Relaxed surfaces of Zn12TiGe5O24 (P1)

Miller indices refer to the conventional cell with roughly a = 8.8 Å, b = 8.8 Å, c = 8.8 Å, alpha = 107.8°, beta = 107.8°, gamma = 107.8°. A slab's termination, or an adsorbate's site, needn't be the most stable one. Unless it was free, the lattice is the bulk crystal's, which may come from another functional.

A (1-10) slab (10 Ge, 48 O, 2 Ti and 24 Zn atoms), relaxed in r2SCAN with the first 42 atoms held:
84
Lattice="8.8296 0 0 -3.4476 8.8901 0 0 0 29.1542" pbc="T T F"
Ge 3.326 2.133 11.653
Zn 2.174 5.111 11.677
Zn 0.996 8.067 11.655
O -0.826 2.252 12.088
O 3.071 0.477 12.189
O 2.062 3.227 12.183
O -1.978 5.207 12.23
O 0.705 6.242 12.223
O 5.583 8.135 12.226
O 4.848 2.72 12.322
O 2.735 8.585 12.444
O 3.794 5.868 12.49
Zn 6.338 1.603 12.865
Zn 5.16 4.543 12.894
Ge 4.078 7.547 12.908
Ti -0.638 5.724 13.335
Zn 0.558 2.753 13.358
Zn -1.792 8.692 13.402
O -0.016 4.33 14.315
O -1.145 7.139 14.368
O 1.111 1.297 14.498
O 4.293 7.631 14.656
O 6.51 1.822 14.826
O 5.458 4.54 14.851
Zn 7.184 0.235 15.759
Ge 6.037 3.195 15.82
Zn 4.849 6.149 15.779
Ge 1.325 1.375 16.244
Zn 0.241 4.349 16.253
Zn -0.946 7.327 16.311
O 2.664 0.341 16.71
O 1.608 3.041 16.705
O 0.536 6.18 16.835
O -0.177 0.776 16.919
O 4.738 2.693 16.903
O 7.347 3.694 16.872
O 3.334 5.69 16.954
O 2.32 8.427 16.954
O 6.22 6.649 17.063
Zn 4.41 0.86 17.456
Zn 3.253 3.808 17.467
Ge 2.062 6.771 17.494
O 3.607 5.339 7.442
O 2.792 0.09 7.687
O 0.222 6.238 7.676
Zn 1.805 5.43 7.958
Ge -0.092 7.637 8.617
Zn 2.283 1.413 8.827
Ge 4.155 5.717 9.046
O 4.484 7.448 9.359
Zn 3.049 8.652 9.464
Zn 5.367 2.919 9.632
O 5.545 4.782 9.594
O 6.769 1.654 9.665
O 1.253 8.202 9.694
O -0.255 3.932 9.788
O 2.623 5.349 9.846
O 0.711 1.208 9.873
O 3.581 2.29 9.917
O -1.252 7.185 9.899
Zn -1.464 5.309 10.291
Zn -2.815 8.178 10.336
Ge -0.536 2.347 10.356
Zn 8.218 0.747 18.812
Zn 6.867 3.622 18.81
Ge 5.921 6.567 18.795
O 1.829 6.606 19.231
O 6.73 1.789 19.334
O 2.833 3.529 19.305
O 4.673 7.712 19.265
O 4.141 0.671 19.401
O -0.109 4.153 19.408
O 5.657 4.98 19.37
Zn 0.023 6.019 19.499
O -1.388 7.266 19.479
Zn 2.344 0.278 19.606
O 0.924 1.486 19.773
Ge 1.253 3.225 20.033
Zn 3.119 7.473 20.339
Ti 5.475 1.277 20.591
Zn 3.526 3.532 21.273
O 2.623 8.762 21.511
O 5.036 2.638 21.633
O 1.702 3.694 21.647

A (01-1) slab (10 Ge, 48 O, 2 Ti and 24 Zn atoms), relaxed in r2SCAN with the first 42 atoms held:
84
Lattice="8.8285 0 0 -3.4166 8.902 0 0 0 29.1347" pbc="T T F"
Ge 3.31 2.137 11.638
Zn 2.155 5.104 11.693
Zn 0.982 8.057 11.669
O -0.854 2.232 12.136
O 3.051 0.483 12.181
O 2.026 3.211 12.167
O -1.942 5.23 12.245
O 0.67 6.229 12.237
O 5.577 8.129 12.201
O 4.834 2.724 12.307
O 2.731 8.579 12.438
O 3.796 5.862 12.477
Zn 6.302 1.583 12.872
Zn 5.181 4.546 12.878
Ge 4.078 7.542 12.898
Ge -0.638 5.726 13.307
Zn 0.53 2.757 13.381
Zn -1.791 8.686 13.365
O -0.047 4.387 14.271
O -1.127 7.096 14.298
O 1.078 1.266 14.49
O 4.304 7.63 14.645
O 6.488 1.813 14.817
O 5.449 4.52 14.827
Zn 7.171 0.236 15.745
Zn 4.842 6.122 15.748
Ge 5.999 3.176 15.809
Ge 1.293 1.353 16.237
Zn 0.167 4.341 16.224
Zn -0.977 7.309 16.26
O 2.636 0.313 16.696
O 1.557 3.036 16.653
O 0.488 6.161 16.784
O -0.203 0.762 16.928
O 4.69 2.678 16.874
O 7.303 3.66 16.874
O 3.361 5.634 16.926
O 2.336 8.484 16.932
O 6.195 6.655 17.039
Zn 4.387 0.858 17.449
Zn 3.203 3.776 17.433
Ti 2.056 6.766 17.479
O 3.675 5.271 7.481
O 2.901 0.014 7.609
O 0.266 6.148 7.652
Zn 1.864 5.377 7.922
Ge -0.05 7.559 8.576
Zn 2.394 1.302 8.785
Ge 4.162 5.694 9.096
O 4.476 7.432 9.371
Zn 3.026 8.63 9.44
O 6.729 1.608 9.568
Zn 5.373 2.9 9.613
O 5.542 4.764 9.682
O 1.252 8.122 9.706
O 0.833 1.151 9.835
O -0.274 3.925 9.831
O -1.261 7.155 9.821
O 3.587 2.278 9.904
O 2.614 5.33 9.86
Ti -0.515 2.285 10.341
Zn -1.457 5.318 10.313
Zn -2.796 8.166 10.306
Zn 8.16 0.713 18.814
Zn 6.805 3.596 18.817
Ge 5.899 6.569 18.772
O 6.614 1.732 19.248
O 4.622 7.687 19.234
O 2.763 3.476 19.255
O 1.783 6.558 19.287
O 4.128 0.675 19.414
O 5.631 4.987 19.356
O -0.173 4.12 19.451
O -1.405 7.265 19.464
Zn 2.322 0.261 19.631
Zn -0.015 5.987 19.55
O 0.872 1.445 19.776
Ge 1.205 3.185 20.034
Zn 3.065 7.478 20.333
Ge 5.446 1.266 20.514
Zn 3.528 3.47 21.18
O 5.101 2.651 21.465
O 2.612 8.837 21.452
O 1.721 3.628 21.635

A (10-1) slab (10 Ge, 48 O, 2 Ti and 24 Zn atoms), relaxed in r2SCAN with the first 42 atoms held:
84
Lattice="8.8464 0 0 3.4269 8.8981 0 0 0 29.1533" pbc="T T F"
Ge 5.492 2.129 11.69
Zn 6.686 5.088 11.749
Zn 7.832 8.042 11.704
O 9.685 2.24 12.123
O 5.754 0.47 12.216
O 6.762 3.207 12.235
O 3.232 8.114 12.239
O 10.779 5.226 12.319
O 8.162 6.221 12.286
O 3.972 2.714 12.364
O 5.016 5.851 12.488
O 6.084 8.563 12.478
Zn 2.497 1.573 12.897
Zn 3.641 4.536 12.941
Ge 4.733 7.528 12.927
Zn 8.295 2.745 13.374
Ge 9.463 5.717 13.364
Zn 10.61 8.662 13.388
O 8.869 4.363 14.307
O 9.942 7.088 14.357
O 7.732 1.263 14.478
O 4.508 7.613 14.675
O 2.315 1.792 14.857
O 3.386 4.507 14.895
Zn 1.658 0.197 15.79
Zn 3.944 6.141 15.806
Ge 2.793 3.162 15.854
Ti 7.505 1.348 16.281
Zn 8.618 4.351 16.257
Zn 9.735 7.295 16.317
O 7.225 3.089 16.706
O 6.112 0.273 16.764
O 8.261 6.157 16.837
O 4.089 2.662 16.941
O 1.473 3.66 16.896
O 9.068 0.743 16.972
O 5.448 5.69 16.994
O 6.482 8.399 16.989
O 2.563 6.642 17.078
Zn 4.387 0.828 17.517
Zn 5.571 3.807 17.462
Ge 6.747 6.745 17.513
O 5.316 5.219 7.491
O 6.042 0.063 7.727
O 8.604 6.213 7.732
Zn 7.106 5.302 8.169
Ge 8.93 7.614 8.667
Zn 6.528 1.385 8.874
Ti 4.662 5.706 9.045
O 4.355 7.544 9.279
Zn 5.804 8.687 9.466
O 3.206 4.723 9.641
O 2.017 1.661 9.682
Zn 3.437 2.891 9.69
O 7.58 8.182 9.745
O 8.088 1.21 9.941
O 9.009 3.936 9.859
O 6.205 5.367 9.944
O 10.104 7.173 9.94
O 5.239 2.293 9.953
Zn 11.689 8.174 10.327
Ge 9.348 2.342 10.395
Zn 10.276 5.287 10.36
Zn 1.965 3.561 18.845
Ge 2.867 6.537 18.811
Zn 0.635 0.679 18.863
O 7.001 6.573 19.248
O 2.169 1.706 19.311
O 6.01 3.488 19.29
O 4.118 7.663 19.313
O 3.144 4.95 19.374
O 4.661 0.669 19.476
O 8.954 4.085 19.464
Zn 8.796 5.95 19.518
O 10.187 7.224 19.502
Zn 6.461 0.218 19.666
O 7.899 1.423 19.747
Ge 7.571 3.157 20.046
Zn 5.709 7.454 20.34
Ge 3.339 1.236 20.577
Zn 5.262 3.424 21.221
O 3.69 2.612 21.539
O 6.189 8.782 21.487
O 7.077 3.563 21.662

A (10-2) slab (15 Ge, 72 O, 3 Ti and 36 Zn atoms), relaxed in r2SCAN with the first 48 atoms held:
126
Lattice="8.8464 0 0 0.7026 15.1226 0 0 0 27.4336" pbc="T T F"
O 0.69 8.045 11.544
Zn 7.04 11.174 11.484
Zn 1.249 9.915 11.578
O 3.787 12.465 11.556
O 5.957 2.127 11.696
O 8.809 2.635 11.695
Zn 4.488 3.152 12.451
O 5.566 10.416 12.479
O 8.714 10.957 12.463
O 2.04 0.48 12.629
Ge 7.458 1.934 12.579
O 5.037 4.988 12.706
Zn 1.267 14.35 12.69
O 8.467 5.632 12.791
Zn 5.923 8.549 12.819
O 2.753 10.078 12.837
Ge 4.051 11.253 12.798
O 7.74 0.249 12.982
Ge 8.944 7.311 13.023
O 5.36 14.74 13.128
O 7.624 8.241 13.708
Ge 3.341 0.543 13.818
O 4.53 7.648 13.81
O 3.82 2.22 14.047
Ge 8.919 11.712 14.032
O 1.343 12.92 14.006
Zn 7.068 14.425 14.001
O 7.232 2.833 14.08
Zn 2.876 8.637 14.138
O 1.393 7.383 14.218
Ti 4.81 5.912 14.256
Zn 7.809 4.666 14.365
O 4.266 12.014 14.362
O 7.398 12.545 14.351
O 3.417 5.192 15.188
O 6.372 5.705 15.15
Zn 2.876 13.049 15.228
O 9.181 10.497 15.279
O 3.45 14.916 15.288
Zn 5.924 11.791 15.36
Zn 7.832 9.087 15.452
Zn 1.692 6.036 15.591
O 6.11 0.198 15.739
Zn 3.613 3.326 15.679
Zn 6.668 2.068 15.772
O 0.36 4.617 15.75
O 3.232 9.402 15.89
O 6.084 9.91 15.889
O 9.205 10.193 7.227
O 3.519 0.714 7.417
Zn 3.453 2.475 7.774
O 8.218 3.089 8.248
O 2.81 4.109 8.153
Zn 8.026 11.263 8.243
O 5.69 8.093 8.35
Ge 1.059 9.357 8.533
O 8.162 13.042 8.551
O 3.062 13.386 8.63
O 2.211 8.02 8.656
O 5.322 2.865 8.813
Zn 4.015 7.523 8.815
Ge 3.557 15.002 8.793
Zn 8.705 1.391 8.936
Ge 6.815 3.65 8.99
O 8.525 8.163 9.019
O 1.607 1.052 9.427
Ge 6.842 8.566 9.538
O 7.26 0.499 9.726
O 7.043 10.308 9.709
Ge 2.881 4.55 9.817
O 1.54 10.536 9.786
Zn 0.99 7.007 9.911
Zn 5.5 1.247 9.989
O 3.996 5.922 9.973
O 4.029 0.09 10.128
Zn 2.348 12.417 10.081
Ti 8.205 13.815 10.116
O 7.034 4.891 10.156
O 1.296 5.213 10.235
O 0.97 13.525 10.937
O 3.112 3.263 11.023
Zn 5.605 5.93 11.075
O 6.381 7.733 11.05
Zn 1.812 1.796 11.23
Zn 8.704 4.501 11.245
O 6.885 13.09 11.16
Zn 5.117 13.834 11.414
O 5.333 3.215 16.585
Zn 1.823 10.469 16.638
O 2.179 2.56 16.726
O 8.22 7.69 16.753
Ge 4.724 9.256 16.824
Zn 6.69 6.545 16.853
O 2.325 12.294 16.905
O 8.217 2.182 16.981
Ge 0.642 3.377 16.957
O 5.839 12.864 17.023
Zn 2.524 0.639 17.074
O 5.009 7.504 17.057
Ge 6.195 14.55 17.199
O 1.953 6.915 17.334
Zn 3.704 6.377 17.802
O 4.242 0.402 17.903
Zn 8.36 0.6 18.01
Ge 0.599 7.819 18.023
O 1.87 14.887 18.116
Ge 5.55 3.838 18.228
O 6.741 5.142 18.218
O 0.924 9.543 18.176
O 4.456 10.032 18.311
O 7.516 14.718 18.43
O 3.976 4.669 18.548
O 0.826 4.091 18.564
Ti 2.279 13.092 18.564
Zn 5.223 11.704 18.756
Zn 8.394 5.379 19.12
Zn 8.612 10.654 19.121
O 5.966 2.6 19.337
Zn 2.542 3.5 19.278
O 3.816 12.868 19.333
Zn 7.885 13.115 19.301
O 0.806 12.357 19.414
Zn 4.428 1.495 19.53
O 8.903 7.117 19.501
O 7.008 11.49 19.524
O 2.8 1.973 20.179

A (2-10) slab (15 Ge, 72 O, 3 Ti and 36 Zn atoms), relaxed in r2SCAN with the first 54 atoms held:
126
Lattice="8.8296 0 0 -0.7473 15.141 0 0 0 27.1698" pbc="T T F"
O 2.664 4.683 11.135
O -0.177 5.166 11.114
Zn 3.258 12.531 11.238
O 5.771 9.973 11.283
Zn 0.209 11.284 11.347
O 2.684 14.374 11.337
Zn 7.144 8.575 11.425
Zn 4.41 5.493 11.547
Zn 2.502 2.816 11.682
O 5.768 4.09 11.729
O -0.671 14.811 11.71
Zn 8.296 1.527 11.769
O 2.901 8.904 11.897
O 0.053 9.404 11.876
O 3.984 2.053 12.685
O 0.838 2.574 12.664
Zn 4.356 9.95 12.67
Zn 8.322 5.98 12.84
O 6.853 7.234 12.788
Ge 1.396 8.707 12.775
O 3.812 11.786 12.931
Zn 3.688 0.164 13.037
O 6.782 1.677 13.021
Ge 5.51 2.885 12.987
O 0.381 12.403 12.972
O 1.113 7.031 13.2
Ge -0.092 14.084 13.2
O 4.17 6.325 13.283
O 1.217 15.02 13.891
Ti 5.51 7.303 14.012
O 4.308 14.366 14.053
Ge 0.644 3.343 14.225
O 8.21 4.558 14.176
Zn 2.478 6.054 14.181
O 5.003 9.038 14.255
O 1.611 9.607 14.276
Zn 6.7 0.26 14.362
Ge 4.025 12.679 14.433
O 7.438 14.152 14.392
O 2.167 4.176 14.538
Zn 1.055 11.446 14.544
O 5.322 3.653 14.552
O 5.365 11.988 15.332
O 2.523 12.47 15.311
Zn 6.706 4.694 15.436
O 0.389 2.136 15.48
Zn 3.657 3.448 15.544
O 6.132 6.537 15.535
Zn 1.762 0.738 15.623
Zn 7.11 12.797 15.744
O 2.777 6.974 15.908
Zn 5.202 10.12 15.879
O -0.361 11.394 15.927
Zn 2.167 8.831 15.966
O 2.228 11.642 7.394
O 5.458 7.49 7.46
O 0.376 1.38 7.701
O 6.188 1.779 7.739
Zn 4.868 9.168 7.827
Zn 1.815 13.327 7.933
Zn 5.395 0.194 8.334
O 5.986 10.628 8.373
O 2.916 14.809 8.433
Ge 7.686 1.388 8.513
O 0.624 9.599 8.462
Zn 7.76 10.215 8.474
Zn 1.281 2.701 8.636
O 1.24 4.525 8.652
O 6.756 5.245 8.818
Ge 2.069 10.611 8.768
Ge 6.057 6.775 8.921
O 3.334 9.423 8.892
O 6.407 14.891 9.085
Zn 0.278 7.844 9.244
O 0.568 13.968 9.248
O 7.278 8.083 9.493
O 1.702 6.978 9.929
Ti 1.828 15.112 9.913
O 7.937 2.342 10.036
Zn 7.632 13.819 10.011
O 2.235 1.726 10.092
Ge 5.852 11.258 10.076
O 7.57 11.801 10.135
O 4.751 12.531 10.077
Ge 1.32 5.258 10.194
Zn 3.328 7.998 10.247
Zn 7.163 4.116 10.271
O 4.883 6.903 10.267
O 1.855 11.439 10.307
O 3.51 1.546 15.792
O 6.35 0.961 16.147
Ge 4.755 0.991 16.9
Zn 7.811 2.113 16.937
O 3.558 9.932 16.917
Zn 2.023 13.349 16.943
O 6.677 9.522 17.034
O 0.561 14.545 16.958
O 3.89 4.57 17.12
O 0.687 8.865 17.148
Ge -0.46 10.101 17.138
O 7.023 3.872 17.175
Zn 6.59 7.522 17.221
O 3.607 14.434 17.233
Ge 3.568 6.259 17.3
O 6.871 13.244 17.677
Zn 5.04 13.522 17.809
O 4.804 7.333 17.959
O 7.829 6.469 18.161
O 2.054 11.95 18.319
Ti -0.686 14.595 18.326
O 8.221 1.035 18.443
O 4.687 1.779 18.411
Ge 3.336 10.773 18.446
Zn 4.872 3.58 18.574
Ge 7.338 4.809 18.701
O 2.532 6.558 18.737
Zn 6.509 11.361 18.72
O 4.755 11.816 18.726
Zn 0.791 6.027 18.804
O 8.233 10.771 18.824
Zn 3.595 8.068 19.272
O 0.044 4.405 19.386
Zn 0.564 12.188 19.442
O 5.848 4.786 19.565
O 3.177 9.745 19.823
O -0.122 13.819 19.847
